Relaxed structures: Ge/Ge0.96875Sn0.03125 on Si0.1875Ge0.8125(001)

Each layer is strained to the substrate's lattice, and an alloy is one quasirandom cell.

A superlattice of the two layers (Ge95Sn), relaxed in r2SCAN:
96
Lattice="7.9323 0 0 0 7.9323 0 0 0 34.2451" pbc="T T T"
Ge 3.967 0 0.694
Ge 7.931 0 0.694
Ge 3.967 3.966 0.697
Ge 7.931 3.966 0.697
Ge 1.983 0 2.117
Ge 5.949 0 2.118
Ge 1.983 3.966 2.117
Ge 5.949 3.966 2.117
Ge 1.983 1.984 3.541
Ge 5.949 1.984 3.541
Ge 1.983 5.949 3.541
Ge 5.949 5.949 3.541
Ge 0 1.983 4.963
Ge 3.966 1.983 4.963
Ge 0 5.95 4.963
Ge 3.966 5.95 4.963
Ge 0 0 6.385
Ge 3.967 0 6.385
Ge 0 3.966 6.384
Ge 3.967 3.966 6.384
Ge 1.983 0 7.806
Ge 5.949 0 7.807
Ge 1.983 3.966 7.806
Ge 5.949 3.966 7.807
Ge 1.983 1.983 9.228
Ge 5.949 1.983 9.229
Ge 1.983 5.949 9.228
Ge 5.949 5.949 9.229
Ge 0 1.983 10.651
Ge 3.966 1.983 10.651
Ge 0 5.949 10.651
Ge 3.966 5.949 10.651
Ge 0.001 0 12.075
Ge 3.965 0 12.075
Ge 0.001 3.966 12.074
Ge 3.965 3.966 12.074
Ge 1.983 0 13.501
Ge 5.949 0 13.498
Ge 1.983 3.966 13.499
Ge 5.949 3.966 13.496
Ge 1.983 1.985 14.925
Ge 5.949 1.984 14.921
Ge 1.983 5.948 14.925
Ge 5.949 5.948 14.921
Ge 3.969 1.986 16.345
Ge 7.929 1.986 16.345
Ge 3.969 5.946 16.345
Ge 7.929 5.946 16.345
Ge 3.973 0 17.76
Ge 7.925 0 17.76
Ge 3.968 3.966 17.774
Ge 7.93 3.966 17.774
Ge 1.983 0 19.159
Ge 5.949 0 19.197
Ge 1.983 3.966 19.197
Ge 5.949 3.966 19.204
Ge 1.983 1.959 20.595
Ge 5.949 1.981 20.629
Ge 1.983 5.973 20.595
Ge 5.949 5.951 20.629
Ge 0.018 1.963 22.035
Ge 3.949 1.963 22.035
Ge 0.018 5.969 22.035
Ge 3.949 5.969 22.035
Ge 0.086 3.966 23.412
Ge 3.88 3.966 23.412
Ge 0.001 0 23.499
Ge 3.966 0 23.499
Ge 1.983 0 24.928
Ge 5.949 0 24.94
Ge 1.983 3.966 24.918
Sn 5.949 3.966 24.929
Ge 5.949 1.897 26.447
Ge 1.983 1.983 26.357
Ge 1.983 5.95 26.357
Ge 5.949 6.036 26.447
Ge 0.021 1.966 27.824
Ge 3.945 1.966 27.824
Ge 0.021 5.967 27.824
Ge 3.945 5.967 27.824
Ge 0.001 3.966 29.232
Ge 3.965 3.966 29.232
Ge 0.022 0 29.264
Ge 3.944 0 29.264
Ge 1.983 0 30.698
Ge 5.949 0 30.665
Ge 1.983 3.966 30.664
Ge 5.949 3.966 30.661
Ge 1.983 1.989 32.101
Ge 5.949 1.984 32.091
Ge 1.983 5.943 32.101
Ge 5.949 5.948 32.091
Ge 3.967 1.985 33.518
Ge 7.931 1.985 33.518
Ge 3.967 5.948 33.518
Ge 7.931 5.948 33.518
